Relaxed structures: amorphous SiO2/HfO2 with an oxide layer of 50% Sc and 50% Tl

Each slab has the added oxide between SiO2 below and HfO2 above. Learned potentials melted, quenched and relaxed it. DFT then relaxed only its middle, for up to 12 steps.

A slab (Hf24O104Sc4Si24Tl4), relaxed in r2SCAN:
160
Lattice="10.5 0 0 0 10.5 0 0 0 29" pbc="T T F"
O 4.233 2.712 5.325
O 6.726 3.791 5.255
O 1.91 1.123 5.715
O 9.252 4.657 5.752
Si 5.255 3.833 5.941
O 4.84 5.424 5.919
O 0.233 6.815 6.069
O 0.331 9.541 6.091
Si 3.357 1.663 6.242
Si 7.985 3.82 6.283
O 4.16 0.255 6.469
O 8.543 8.26 6.544
O 8.288 2.269 6.602
Si 10.364 5.351 6.707
Si 10.164 8.204 6.704
Si 1.011 0.326 6.816
O 1.026 4.237 6.85
O 6.202 9.382 6.943
O 4.175 7.852 7.075
Si 4.406 6.244 7.285
Si 4.647 9.438 7.323
O 10.489 1.35 7.522
O 2.946 2.609 7.523
O 5.408 3.419 7.537
Si 7.622 9.087 7.597
O 7.623 4.59 7.674
O 3.037 5.492 7.676
Si 8.918 1.454 7.84
Si 2.288 4.052 7.851
O 8.337 10.475 7.934
O 1.908 10.267 8.041
O 9.9 5.67 8.239
O 10.433 8.205 8.318
Si 6.268 4.406 8.527
O 5.475 5.844 8.494
O 4.267 9.809 8.864
O 7.386 8.302 8.982
O 8.599 2.178 9.238
Si 10.288 6.881 9.245
O 1.767 3.886 9.357
Si 2.788 10.169 9.405
O 6.327 3.835 9.989
O 0.971 6.229 10.17
O 3.019 1.004 10.335
Tl 6.237 1.336 10.286
Si 0.834 4.619 10.439
O 9.203 7.304 10.407
O 2.324 8.967 10.384
O 9.741 4.237 10.471
Si 7.677 7.847 10.506
Si 9.163 2.706 10.678
O 0.081 1.927 11.014
O 6.779 6.761 11.382
Tl 4.701 4.938 11.481
O 4.533 7.918 11.531
O 7.126 9.062 11.506
O 8.116 2.42 11.84
Si 3.059 8.58 11.821
Si 3.325 1.031 11.947
O 1.424 4.085 11.86
Si 6.009 8.019 12.245
Si 0.871 2.582 12.284
O 4.578 1.999 12.384
O 3.552 10.03 12.45
O 2.072 1.641 12.719
O 2.119 7.808 12.814
Tl 10.463 6.565 13.073
O 10.373 2.721 13.501
O 5.893 8.134 13.822
Sc 8.342 2.171 13.915
Si 4.861 2.284 14.007
O 6.426 2.077 14.44
O 4.415 3.762 14.477
O 4.288 1.066 14.883
Tl 2.539 9.003 15.027
O 8.22 7.301 15.145
O 8.71 3.571 15.246
O 9.296 0.928 15.255
Hf 0.235 2.578 15.546
O 1.727 1.398 15.657
O 1.031 4.384 15.742
O 0.414 7.032 15.703
Sc 6.585 8.27 15.745
O 2.944 6.063 15.951
Si 1.389 5.828 16.331
Si 9.352 7.234 16.275
O 7.089 10.16 16.317
Hf 5.685 1.111 16.39
Hf 4.275 4.571 16.368
Sc 7.944 4.105 16.917
O 6.12 5.131 16.868
Hf 9.147 0.121 17.133
O 9.153 5.847 17.134
O 4.214 2.668 17.209
O 9.181 8.55 17.182
O 4.409 10.298 17.166
Sc 2.558 0.932 17.325
O 10.061 2.176 17.407
O 6.866 2.438 17.41
O 5.444 7.72 17.406
O 0.699 10.166 17.628
O 1.082 5.829 17.939
O 3.842 5.141 18.329
O 2.05 2.475 18.632
Hf 4.353 8.938 18.738
Hf 5.885 6.091 18.841
O 8.369 0.806 18.89
O 8.677 3.792 19.008
O 7.732 6.468 19.131
O 2.728 7.812 19.05
Hf 9.575 5.905 19.155
O 2.919 10.35 19.172
Hf 0.16 2.52 19.262
Hf 7.186 2.289 19.448
Hf 3.993 3.002 19.363
Hf 1.204 9.41 19.414
Hf 2.261 5.817 19.61
O 5.364 1.362 19.703
O 5.788 4.096 19.728
O 0.183 7.541 19.879
O 0.307 0.691 20.022
O 0.423 4.487 19.965
O 5.298 7.673 19.963
O 3.095 4.268 20.499
O 1.586 2.517 21.598
O 6.835 2.52 21.597
O 1.583 6.008 21.599
O 6.834 6.01 21.599
O 1.581 9.508 21.596
O 6.831 9.513 21.594
O 4.308 2.51 21.798
O 9.556 2.511 21.792
O 4.306 6.008 21.799
O 9.556 6.01 21.795
O 4.303 9.506 21.792
O 9.555 9.511 21.786
Hf 0.169 0.761 22.078
Hf 5.417 0.758 22.079
Hf 0.172 4.261 22.082
Hf 5.422 4.26 22.086
Hf 0.168 7.76 22.078
Hf 5.417 7.758 22.082
Hf 2.833 2.507 23.185
Hf 8.084 2.509 23.182
Hf 2.832 6.005 23.187
Hf 8.084 6.01 23.184
Hf 2.831 9.504 23.183
Hf 8.083 9.51 23.178
O 1.535 0.761 23.552
O 3.976 0.752 23.605
O 6.786 0.764 23.551
O 9.228 0.758 23.603
O 1.539 4.26 23.56
O 3.981 4.256 23.611
O 6.79 4.263 23.561
O 9.231 4.258 23.605
O 1.535 7.757 23.555
O 3.977 7.757 23.609
O 6.787 7.764 23.553
O 9.228 7.763 23.604

A slab (Hf24O104Sc4Si24Tl4), relaxed in r2SCAN:
160
Lattice="10.5 0 0 0 10.5 0 0 0 29" pbc="T T F"
O 2.177 1.953 5.088
O 4.917 3.121 5.35
O 10.025 1.533 5.506
O 7.594 2.522 5.602
O 1.139 9.95 5.608
O 7.888 10.375 5.735
Si 1.027 1.058 5.866
Si 3.613 2.255 5.861
O 4.228 0.771 6.035
O 7.317 7.693 6.132
Si 8.544 1.323 6.15
Si 6.32 3.353 6.187
O 6.665 4.953 6.194
O 0.892 7.412 6.346
O 9.104 5.886 6.467
O 3.289 8.769 6.486
O 0.946 4.78 6.689
Si 1.653 8.799 6.655
Si 7.343 9.203 6.735
Si 7.544 6.204 6.774
Si 0.102 6.146 6.996
Si 4.272 9.977 7.004
O 5.803 9.532 7.126
O 3.107 3.1 7.161
O 1.308 1.248 7.471
O 6.145 2.661 7.665
Si 2.081 4.221 7.696
O 8.712 1.345 7.795
O 8.376 9.32 8.015
O 3.034 5.487 8.052
O 1.35 9.315 8.196
O 3.615 0.023 8.389
O 7.179 6.339 8.353
Si 2.012 0.276 8.583
O 10.498 6.438 8.576
Si 8.544 0.18 8.919
O 5.173 4.518 8.984
Si 5.737 3.04 9.18
O 1.532 3.745 9.179
Si 4.02 5.554 9.301
O 4.768 6.966 9.434
Si 6.39 6.88 9.672
O 7.149 0.368 9.766
O 4.591 2.146 9.865
O 9.784 0.379 9.953
O 2.23 0.84 10.064
Si 10.001 6.133 10.102
O 6.697 8.38 10.108
O 6.983 3.211 10.181
O 8.987 4.849 10.169
Si 3.777 0.993 10.649
Si 1.804 4.367 10.67
O 3.255 5.138 10.668
Si 6.295 9.829 10.673
O 4.702 10.155 10.659
O 9.431 7.43 10.792
Si 7.618 4.489 10.936
O 6.688 5.835 10.886
O 0.767 5.562 10.975
Si 9.887 0.705 11.591
O 9.104 2.105 11.887
O 1.792 3.367 11.914
O 0.884 0.915 12.164
O 3.467 1.406 12.184
O 6.678 9.886 12.222
Tl 3.063 8.013 12.303
O 9.358 9.945 12.356
O 7.675 4.138 12.544
Si 1.994 1.935 12.714
Sc 9.564 8.065 12.655
Si 8.729 2.975 13.214
O 0.881 7.357 13.242
O 5.993 7.513 13.501
O 8.902 6.395 13.564
Si 6.48 9.084 13.598
O 9.961 3.817 13.83
Tl 4.049 4.92 14.041
Hf 0.318 5.63 14.127
Sc 7.159 5.88 14.148
O 1.972 2.007 14.296
O 8.066 2.171 14.405
O 7.882 9.073 14.419
O 5.209 9.706 14.44
O 1.93 4.595 14.835
Tl 5.405 1.864 14.979
O 3.567 6.886 15.566
O 7.283 4.59 15.657
Tl 1.363 8.817 15.702
Hf 5.092 8.197 15.824
O 10.392 6.349 15.853
O 6.724 7.073 15.984
Hf 1.666 2.899 16.105
Sc 8.453 2.903 16.304
Sc 8.004 8.908 16.42
O 10.434 2.072 16.731
O 6.976 1.798 16.849
O 3.171 1.902 16.829
O 6.25 9.563 17.035
O 1.671 4.67 17.466
O 5.087 5.132 17.508
Hf 7.045 5.661 17.46
Hf 3.325 6.035 17.526
O 8.807 4.605 17.715
Hf 10.459 5.786 17.737
O 1.551 7.373 17.736
O 8.64 7.351 17.66
O 4.438 7.84 17.668
O 8.818 10.084 17.873
O 1.613 10.2 18.092
Hf 6.964 0.799 18.54
Hf 10.387 0.869 18.624
Hf 3.173 0.995 18.637
O 5.118 1.657 18.939
O 8.631 1.998 18.9
O 1.542 2.164 18.948
O 6.741 6.615 19.41
Hf 8.731 8.317 19.428
Hf 1.753 8.45 19.393
O 3.329 6.643 19.534
Hf 5.218 8.266 19.452
O 10.272 6.649 19.566
O 6.908 9.35 19.609
O 3.567 9.482 19.555
O 10.419 9.344 19.724
O 6.848 3.947 20.348
O 3.384 3.948 20.38
O 10.351 3.97 20.382
O 6.909 1.426 20.675
O 10.344 1.407 20.661
O 3.281 1.476 20.689
Hf 5.119 2.888 20.802
Hf 8.596 2.927 20.827
Hf 1.609 2.984 20.878
O 1.586 7.378 21.256
O 5.088 7.378 21.251
O 8.6 7.374 21.255
Hf 3.357 5.844 21.453
Hf 6.862 5.842 21.453
Hf 10.358 5.841 21.455
O 1.591 9.949 21.933
O 8.591 9.945 21.936
O 5.096 9.95 21.921
O 1.607 4.855 21.952
O 5.108 4.858 21.95
O 8.606 4.851 21.96
Hf 3.338 0.55 22.47
Hf 6.839 0.549 22.482
Hf 10.336 0.547 22.48
O 1.596 1.885 22.635
O 5.095 1.885 22.637
O 8.597 1.881 22.653
Hf 1.593 8.281 23.062
Hf 5.094 8.286 23.056
Hf 8.597 8.277 23.063
O 3.347 7.03 23.194
O 6.847 7.032 23.191
O 10.348 7.027 23.2
O 3.349 9.472 23.773
O 6.837 9.47 23.782
O 10.343 9.467 23.782

A slab (Hf24O104Sc4Si24Tl4), relaxed in r2SCAN:
160
Lattice="10.5 0 0 0 10.5 0 0 0 29" pbc="T T F"
O 7.251 0.693 5.324
O 4.544 0.043 5.408
O 0.292 7.362 5.355
O 9.718 9.804 5.44
O 3.735 7.748 5.549
O 1.915 9.595 5.479
O 5.562 2.706 5.798
O 0.119 4.393 5.772
Si 0.486 8.895 5.924
Si 3.477 9.357 5.93
Si 5.759 1.071 5.961
Si 8.717 0.44 6.056
O 9.642 1.796 6.054
O 4.323 5.068 6.054
Si 0.344 5.976 6.251
Si 3.5 6.407 6.511
Si 5.507 4.121 6.67
O 1.92 6.02 6.729
Si 10.071 3.192 6.767
O 6.832 5.11 6.801
O 9.479 6.137 7.181
O 8.721 3.647 7.531
O 8.28 10.356 7.527
O 5.866 0.78 7.557
O 0.529 8.757 7.558
O 3.595 9.379 7.558
Si 8.234 5.179 7.668
O 4.152 6.838 7.938
O 6.113 8.684 7.944
O 0.654 3.058 7.983
O 5.189 3.599 8.178
Si 6.819 10.139 8.21
Si 4.563 8.34 8.362
O 0.574 0.648 8.554
Si 0.458 9.596 8.931
O 7.974 5.683 9.199
Si 0.526 2.104 9.284
O 9.604 9.222 9.726
Si 5.345 3.271 9.753
O 6.806 10.357 9.826
O 4.37 8.459 9.938
O 1.693 9.161 9.883
O 9.728 2.047 10.169
O 1.79 2.587 10.204
O 6.839 3.013 10.216
O 4.344 2.036 10.269
O 4.787 4.625 10.52
Si 8.352 5.728 10.784
Si 2.96 1.976 11.11
O 9.261 7.065 11.182
Si 9.436 8.68 11.229
O 9.253 4.533 11.331
Sc 8.388 2.671 11.402
Si 6.783 10.125 11.419
Si 4.372 8.294 11.526
Si 1.787 9.525 11.45
O 2.356 0.535 11.623
O 6.954 5.821 11.624
Si 5.4 5.413 11.774
O 8.072 9.255 11.829
O 4.636 6.806 12.021
O 5.482 9.361 12.023
O 0.314 9.098 12.056
O 6.833 1.041 12.206
O 2.91 8.61 12.159
O 3.173 2.791 12.516
Tl 0.644 5.829 12.662
O 9.442 1.105 12.968
O 5.047 4.564 13.125
O 7.626 3.234 13.286
Si 6.869 1.889 13.635
Si 4.209 3.278 13.677
Tl 0.533 2.68 13.765
O 5.307 2.122 14.051
Si 9.109 0.387 14.381
O 8.85 9.281 14.431
O 7.609 1.047 14.831
O 3.427 3.677 15.025
O 9.647 6.059 14.95
Tl 5.041 9.773 15.171
Tl 6.729 4.921 15.279
O 10.349 0.738 15.401
O 2.965 0.94 15.583
Hf 8.879 7.794 15.689
O 2.911 8.419 15.988
Sc 1.551 10.035 15.963
O 6.941 7.446 16.093
Sc 10.229 4.83 16.397
O 0.179 8.428 16.434
O 1.104 3.285 16.636
Hf 3.062 2.572 16.657
O 8.639 3.471 17.25
O 5.102 3.215 17.352
O 5.557 0.644 17.458
Hf 3.22 7.301 17.521
O 1.426 0.747 17.603
O 1.404 5.989 17.554
O 4.969 6.037 17.586
O 9.114 6.031 17.573
O 8.527 0.866 17.702
Sc 10.238 2.002 17.735
Hf 6.88 2.14 17.838
O 8.536 8.446 17.817
Hf 6.557 7.527 18.076
O 4.715 8.527 18.192
Hf 10.481 7.574 18.276
O 1.947 8.439 18.589
O 3.061 3.558 18.708
Hf 4.907 4.589 18.954
O 10.388 3.669 19.086
Hf 8.609 4.758 19.128
O 6.825 3.681 19.195
Hf 8.532 10.047 19.217
Hf 5.156 10.259 19.169
Hf 1.582 4.793 19.254
Hf 1.475 10.252 19.321
O 6.975 6.182 19.527
O 6.786 9.017 19.474
O 3.297 6.012 19.627
O 10.26 9.021 19.608
O 3.337 0.582 19.676
O 10.309 0.996 19.666
O 6.812 1.051 19.666
O 10.353 6.137 19.768
O 1.578 4.974 21.34
O 5.078 4.972 21.338
O 8.575 4.975 21.341
O 1.58 10.225 21.337
O 5.076 10.221 21.338
O 8.575 10.224 21.335
O 5.077 2.248 21.533
O 1.578 2.251 21.532
O 8.577 2.251 21.532
O 1.576 7.5 21.531
O 5.077 7.497 21.532
O 8.576 7.499 21.532
Hf 3.326 1.134 21.824
Hf 6.827 1.134 21.823
Hf 10.327 1.137 21.819
Hf 3.326 6.383 21.821
Hf 6.826 6.383 21.823
Hf 10.326 6.385 21.824
Hf 1.578 3.72 22.924
Hf 5.078 3.719 22.921
Hf 8.577 3.719 22.923
Hf 1.578 8.97 22.919
Hf 5.077 8.967 22.922
Hf 8.577 8.97 22.919
O 6.828 2.57 23.349
O 10.327 2.571 23.348
O 3.328 5.011 23.294
O 6.825 5.01 23.296
O 10.327 5.013 23.296
O 3.326 7.819 23.346
O 6.827 7.82 23.348
O 10.327 7.822 23.347
O 3.326 10.26 23.295
O 6.827 10.261 23.294
O 10.326 10.263 23.289
O 3.327 2.57 23.35

A slab (Hf24O104Sc4Si24Tl4), relaxed in r2SCAN:
160
Lattice="10.5 0 0 0 10.5 0 0 0 29" pbc="T T F"
O 6.674 5.241 5.278
O 9.338 4.465 5.419
O 5.724 2.921 5.522
O 8.583 6.984 5.508
O 5.652 0.36 5.652
O 3.814 4.537 5.733
O 0.122 8.522 5.75
O 7.84 9.416 5.746
O 0.932 2.723 5.795
Si 8.158 5.497 5.908
O 5.369 8.294 5.898
O 1.144 0.239 5.993
Si 5.435 4.437 5.977
O 3.397 1.702 6.085
O 3.029 6.829 6.114
Si 9.041 8.372 6.164
Si 5.002 1.686 6.268
Si 6.322 9.556 6.312
Si 0.051 3.935 6.372
Si 1.845 1.586 6.495
O 1.177 5.092 6.595
O 2.973 9.179 6.639
Si 1.333 9.261 6.596
Si 2.759 5.348 6.696
Si 4.019 7.942 6.73
O 5.596 4.886 7.539
O 8.157 5.403 7.535
O 5.412 1.902 7.813
O 9.838 3.473 7.767
O 8.956 8.503 7.786
O 6.14 9.698 7.93
O 1.737 1.59 8.115
O 4.577 7.365 8.166
O 0.969 8.95 8.153
O 3.217 5.222 8.278
Si 8.679 4.283 8.585
Si 4.744 5.787 8.592
O 9.903 0.354 8.848
Si 9.995 9.21 8.798
O 7.448 3.324 9.044
Si 6.16 2.365 9.183
Si 0.884 1.018 9.368
Si 5.93 10.066 9.465
O 6.668 0.966 9.845
O 4.355 10.222 9.811
O 9.243 4.844 9.984
O 4.922 5.618 10.148
O 5.115 3.054 10.178
O 1.757 10.38 10.19
O 9.818 8.591 10.265
O 6.64 8.899 10.271
O 0.84 2.267 10.437
Si 3.215 0 10.92
O 7.386 6.449 10.913
Si 4.52 4.3 11.043
O 2.89 4.027 11.135
Si 8.623 5.487 11.354
O 3.195 1.501 11.516
Si 2.063 2.673 11.512
Si 6.903 7.886 11.47
Si 9.718 8.144 11.836
O 9.8 6.496 11.887
O 3.554 9.557 12.199
Tl 9.119 2.08 12.277
O 5.512 7.701 12.256
O 8.166 8.479 12.328
O 5.162 4.571 12.448
O 8.156 4.429 12.471
O 0.335 8.761 12.752
O 1.33 2.767 12.933
Si 4.354 8.451 13.106
Tl 1.302 5.602 13.501
O 3.183 7.56 13.766
Sc 6.465 4.638 13.895
Sc 1.445 8.907 14.43
O 5.121 8.921 14.467
Sc 1.203 2.122 14.844
O 5.352 3.285 14.758
O 0.906 0.244 14.908
O 5.595 5.93 15.312
Tl 5.573 0.85 15.413
O 10.224 3.359 15.374
O 8.019 4.968 15.489
O 0.534 7.421 15.459
Hf 4.352 7.544 15.805
O 3.031 5.849 15.895
Tl 8.88 9.384 15.929
Si 8.805 3.654 16.038
O 7.85 2.326 16.065
O 2.731 2.673 16.078
Hf 4.267 4.222 16.096
O 2.733 8.805 16.11
Hf 1.572 6.829 17.006
Hf 7.051 6.039 17.114
O 5.921 4.281 17.332
O 5.828 7.663 17.271
O 4.034 0.656 17.732
O 9.448 0.704 17.698
O 8.849 3.927 17.7
O 8.616 7.235 17.659
O 3.448 7.404 17.94
Hf 7.851 1.863 18.05
O 3.593 3.993 18.046
Sc 2.795 9.419 18.047
Hf 2.666 2.194 18.119
O 6.757 0.213 18.224
O 0.593 5.67 18.304
O 0.957 8.329 18.276
O 1.726 0.391 18.776
O 0.945 2.73 18.952
O 6.394 5.911 19.124
Hf 9.833 7.541 19.176
O 6.35 2.483 19.348
Hf 5.172 4.167 19.307
Hf 10.128 4.187 19.284
Hf 4.954 7.359 19.284
Hf 10.39 0.649 19.383
Hf 5.235 0.691 19.362
O 4.22 9.314 19.722
O 3.857 2.27 19.847
O 9.066 2.277 19.813
O 3.95 5.792 19.934
O 9.331 9.383 19.856
O 9.111 5.808 19.96
O 5.12 0.567 21.5
O 10.372 0.576 21.505
O 5.114 4.071 21.495
O 10.365 4.085 21.502
O 5.122 7.566 21.503
O 10.373 7.59 21.512
O 2.591 0.574 21.697
O 7.841 0.575 21.701
O 2.585 4.074 21.688
O 7.837 4.08 21.695
O 2.591 7.576 21.7
O 7.843 7.579 21.707
Hf 3.701 2.325 21.977
Hf 8.951 2.329 21.982
Hf 3.705 5.823 21.979
Hf 8.955 5.829 21.991
Hf 3.706 9.324 21.984
Hf 8.959 9.329 21.996
Hf 1.118 0.578 23.09
Hf 6.367 0.572 23.088
Hf 1.117 4.077 23.085
Hf 6.363 4.073 23.083
Hf 1.123 7.579 23.095
Hf 6.368 7.571 23.092
O 2.261 2.328 23.507
O 5.066 2.324 23.454
O 7.508 2.325 23.507
O 10.317 2.336 23.456
O 2.267 5.823 23.506
O 5.07 5.816 23.457
O 7.513 5.822 23.516
O 10.324 5.833 23.465
O 2.266 9.329 23.512
O 5.071 9.32 23.461
O 7.513 9.325 23.518
O 10.323 9.337 23.476

A slab (Hf24O104Sc4Si24Tl4), relaxed in r2SCAN:
160
Lattice="10.5 0 0 0 10.5 0 0 0 29" pbc="T T F"
O 4.896 7.964 5.348
O 9.456 5.36 5.352
O 6.75 5.894 5.373
O 4.37 0.25 5.648
O 0.571 7.324 5.648
O 1.628 4.806 5.734
O 2.514 9.02 5.749
O 4.18 5.397 5.806
Si 5.356 6.507 5.967
O 6.089 2.103 6.115
O 3.513 2.834 6.093
Si 0.357 5.767 6.087
Si 4.083 9.208 6.072
O 0.042 10.028 6.102
Si 8.049 5.33 6.178
Si 1.043 8.726 6.309
Si 3.06 4.377 6.407
Si 4.574 1.642 6.466
O 7.927 3.803 6.687
O 8.487 1.21 6.884
Si 7.349 2.369 7.095
Si 9.803 0.37 7.306
O 8.207 6.273 7.499
O 5.62 6.753 7.549
O 0.142 5.611 7.708
O 4.476 9.098 7.653
O 1.114 8.47 7.901
O 0.369 1.413 8.011
O 2.906 4.525 8.03
O 4.504 1.344 8.071
O 9.441 9.755 8.435
Si 4.758 7.742 8.487
O 6.78 2.412 8.631
Si 9.351 6.058 8.613
O 3.315 7.041 8.653
Si 0.017 8.71 9.059
Si 2.913 5.601 9.23
Si 5.446 1.646 9.348
O 9.549 7.46 9.368
Si 0.361 1.926 9.562
O 0.923 3.407 9.866
O 9.388 5.016 9.86
O 1.463 5.876 9.87
O 5.465 8.111 9.885
O 9.282 1.938 9.972
O 5.607 0.196 10.077
O 4.608 2.587 10.361
O 3.961 5.146 10.356
O 0.863 8.948 10.388
Si 0.413 4.811 10.461
O 1.181 1.061 10.658
Si 5.108 9.383 10.888
O 3.477 9.345 11.04
Si 4.441 3.915 11.302
Tl 7.411 6.676 11.419
Si 8.733 1.899 11.482
Si 2.011 8.878 11.528
O 7.121 1.672 11.612
O 6.051 4.26 11.582
O 0.524 5.097 12.052
O 8.605 3.399 12.21
O 2.092 7.39 12.181
Si 0.835 0.873 12.26
O 9.678 0.88 12.308
O 5.842 9.101 12.293
Si 6.955 3.165 12.374
O 3.552 3.787 12.614
O 1.479 9.93 12.658
Si 0.978 6.442 12.905
O 10.164 7.383 13.058
O 1.338 1.973 13.273
O 6.419 3.064 13.829
O 7.667 7.186 13.856
Sc 2.116 3.55 14.145
Si 9.109 7.826 14.244
Hf 6.691 9.307 14.172
O 1.537 5.818 14.288
O 8.712 9.414 14.302
O 5.745 0.432 14.717
Tl 9.037 2.008 15.084
Tl 5.712 5.782 15.054
Sc 5.321 2.289 15.289
Tl 3.218 10.278 15.28
O 3.359 2.833 15.557
O 0.551 3.743 15.558
O 9.862 7.327 15.611
O 6.138 8.361 15.762
Hf 0.416 5.642 16.129
O 6.468 3.551 16.285
O 9.495 5.011 17.413
O 4.868 1.63 17.531
O 1.489 6.715 17.483
O 8.197 9.787 17.461
O 4.468 9.511 17.624
O 1.157 1.64 17.669
Sc 2.996 2.76 17.683
O 4.766 7.004 17.734
O 1.33 9.327 17.675
O 8.142 7.245 17.755
Hf 6.479 8.428 17.765
Sc 9.792 8.541 17.781
O 8.332 2.192 17.912
Hf 6.304 3.041 18.131
Hf 10.228 3.093 18.182
O 1.58 4.164 18.152
Hf 2.985 8.244 18.166
O 4.429 4.074 18.431
Hf 8.234 0.487 19.146
O 6.802 4.671 19.15
Hf 1.235 0.305 19.211
Hf 4.689 0.358 19.209
Hf 8.43 5.847 19.168
Hf 1.121 5.715 19.311
Hf 4.981 5.782 19.27
O 6.468 9.805 19.289
O 9.921 9.814 19.346
O 3.034 1.697 19.58
O 10.118 7.1 19.579
O 6.454 1.739 19.732
O 10.112 1.769 19.736
O 9.999 4.466 19.722
O 3.007 6.751 19.679
O 6.549 7.098 19.709
O 2.98 9.592 19.652
O 1.287 0.607 21.357
O 4.797 0.607 21.358
O 8.288 0.605 21.361
O 1.287 5.857 21.357
O 4.794 5.858 21.359
O 8.288 5.854 21.361
O 1.289 8.382 21.549
O 1.286 3.131 21.55
O 4.789 3.132 21.552
O 8.286 3.13 21.558
O 4.791 8.382 21.553
O 8.289 8.381 21.555
Hf 3.039 2.018 21.841
Hf 6.538 2.015 21.846
Hf 10.037 2.015 21.844
Hf 3.04 7.268 21.841
Hf 6.54 7.265 21.845
Hf 10.038 7.266 21.843
Hf 1.288 4.602 22.939
Hf 4.789 4.601 22.942
Hf 8.288 4.601 22.944
Hf 1.29 9.852 22.94
Hf 4.792 9.852 22.942
Hf 8.291 9.851 22.944
O 3.04 0.644 23.31
O 6.539 0.642 23.32
O 10.039 0.644 23.317
O 3.038 5.894 23.311
O 6.538 5.892 23.318
O 10.037 5.894 23.315
O 3.037 3.454 23.365
O 6.536 3.451 23.372
O 10.039 3.453 23.369
O 3.04 8.704 23.366
O 6.54 8.701 23.371
O 10.042 8.703 23.367

A slab (Hf24O104Sc4Si24Tl4), relaxed in r2SCAN:
160
Lattice="10.5 0 0 0 10.5 0 0 0 29" pbc="T T F"
O 3.771 7.743 5.289
O 9.585 5.311 5.393
O 9.465 2.635 5.516
O 9.933 0.17 5.567
O 1.26 6.575 5.566
O 5.697 9.625 5.57
O 1.648 9.165 5.667
O 7.476 1.032 5.93
O 9.752 8.157 5.946
Si 2.315 7.725 5.986
Si 10.224 6.617 6.131
O 6.062 6.858 6.061
Si 5.131 8.196 6.076
Si 9.016 1.282 6.284
O 4.958 1.707 6.267
Si 9.757 3.975 6.321
Si 0.182 9.459 6.283
Si 6.038 0.501 6.393
O 5.662 4.224 6.635
O 0.708 3.971 7.038
Si 4.71 3.021 7.205
O 3.136 3.356 7.233
Si 5.891 5.716 7.235
O 8.655 4.036 7.51
O 2.402 7.455 7.596
O 4.741 8.423 7.647
O 9.818 6.382 7.702
O 9.345 1.273 7.904
O 0.458 9.829 7.859
O 6.136 0.165 7.953
Si 1.774 3.389 8.103
O 4.539 5.926 8.126
O 7.151 5.95 8.224
Si 8.667 5.42 8.343
Si 3.788 7.325 8.403
O 1.317 1.88 8.534
Si 0.189 0.711 8.693
O 5.104 2.772 8.749
O 1.894 4.241 9.414
Si 5.758 10.275 9.411
O 4.166 0.264 9.498
O 6.495 8.868 9.706
O 9.171 5.436 9.906
Si 4.744 1.754 9.993
O 3.745 7.785 9.977
O 10.151 0.197 10.144
O 6.199 1.061 10.4
O 9.918 7.992 10.432
Si 2.205 4.84 10.87
O 1.169 6.091 10.939
Si 10.065 6.422 10.89
O 3.765 5.118 11
Si 9.67 9.449 11.106
O 3.831 2.314 11.167
Si 6.711 8.608 11.297
Si 3.784 8.455 11.49
O 8.096 9.424 11.629
O 2.564 9.469 11.688
O 6.735 7.071 11.797
O 5.249 9.212 11.803
O 1.828 3.755 12.046
Sc 5.016 5.911 12.242
O 9.572 6.213 12.4
O 0.065 9.686 12.428
Si 2.835 2.514 12.459
O 1.803 1.255 12.604
O 3.722 7.308 12.622
Si 1.584 10.156 12.777
Tl 9.828 3.108 13.172
Sc 7.942 6.42 13.509
Tl 7.066 1.161 13.761
O 3.699 2.809 13.751
O 5.93 5.367 13.857
Tl 1.258 6.939 14.174
O 1.806 9.718 14.307
O 8.22 4.654 14.54
O 8.099 7.924 14.652
O 6.061 3.031 15.142
Si 6.681 4.516 15.069
O 0.728 2.501 15.219
O 9.825 10.406 15.458
Tl 4.562 9.073 15.593
Hf 1.234 0.531 15.805
O 3.234 0.958 15.841
Hf 4.118 2.652 15.777
O 6.851 10.498 15.923
Hf 8.384 9.266 16.064
O 2.705 3.994 16.242
Si 1.097 3.628 16.356
O 0.273 5.022 16.431
O 6.43 5.317 16.439
O 5.08 2.226 17.633
O 8.375 7.587 17.639
O 0.917 2.656 17.695
O 5.066 9.83 17.75
O 1.021 10.355 17.65
O 1.337 7.547 17.803
Hf 6.533 0.659 18.047
O 8.23 2.131 17.953
O 8.408 10.121 17.964
Hf 10.185 6.272 18.056
O 4.817 7.056 18.092
Hf 6.705 6.141 18.23
Sc 9.944 0.962 18.421
Sc 2.896 6.239 18.404
O 8.606 5.094 18.574
O 3.34 4.396 18.981
O 0.981 5.21 19.091
O 6.273 4.505 19.3
Hf 4.761 3.094 19.441
Hf 4.778 8.743 19.419
Hf 1.363 8.949 19.401
Hf 1.515 3.369 19.527
Hf 8.111 3.372 19.456
Hf 8.373 8.78 19.543
O 3.089 9.794 19.577
O 6.589 9.886 19.694
O 10 7.393 19.847
O 10.1 10.007 19.826
O 6.529 2.01 19.916
O 10.065 2.423 19.92
O 6.745 7.347 19.913
O 3.044 2.104 19.994
O 2.993 7.332 19.982
O 1.312 3.293 21.601
O 4.818 3.292 21.595
O 8.316 3.293 21.598
O 1.317 8.544 21.612
O 4.819 8.545 21.612
O 8.32 8.547 21.613
O 1.316 0.766 21.799
O 4.817 0.765 21.798
O 8.317 0.766 21.806
O 1.318 6.018 21.799
O 4.818 6.018 21.795
O 8.317 6.021 21.8
Hf 3.067 1.882 22.082
Hf 6.566 1.881 22.083
Hf 10.066 1.884 22.087
Hf 3.068 7.135 22.093
Hf 6.567 7.136 22.092
Hf 10.068 7.136 22.094
Hf 1.316 4.547 23.186
Hf 4.817 4.545 23.18
Hf 8.315 4.545 23.184
Hf 1.317 9.8 23.194
Hf 4.816 9.799 23.195
Hf 8.317 9.798 23.198
O 3.067 0.449 23.616
O 6.563 0.447 23.619
O 10.068 0.448 23.62
O 3.068 3.254 23.551
O 6.565 3.251 23.552
O 10.063 3.253 23.559
O 3.068 5.694 23.613
O 6.564 5.692 23.613
O 10.066 5.694 23.613
O 3.067 8.506 23.566
O 6.568 8.503 23.567
O 10.07 8.505 23.569
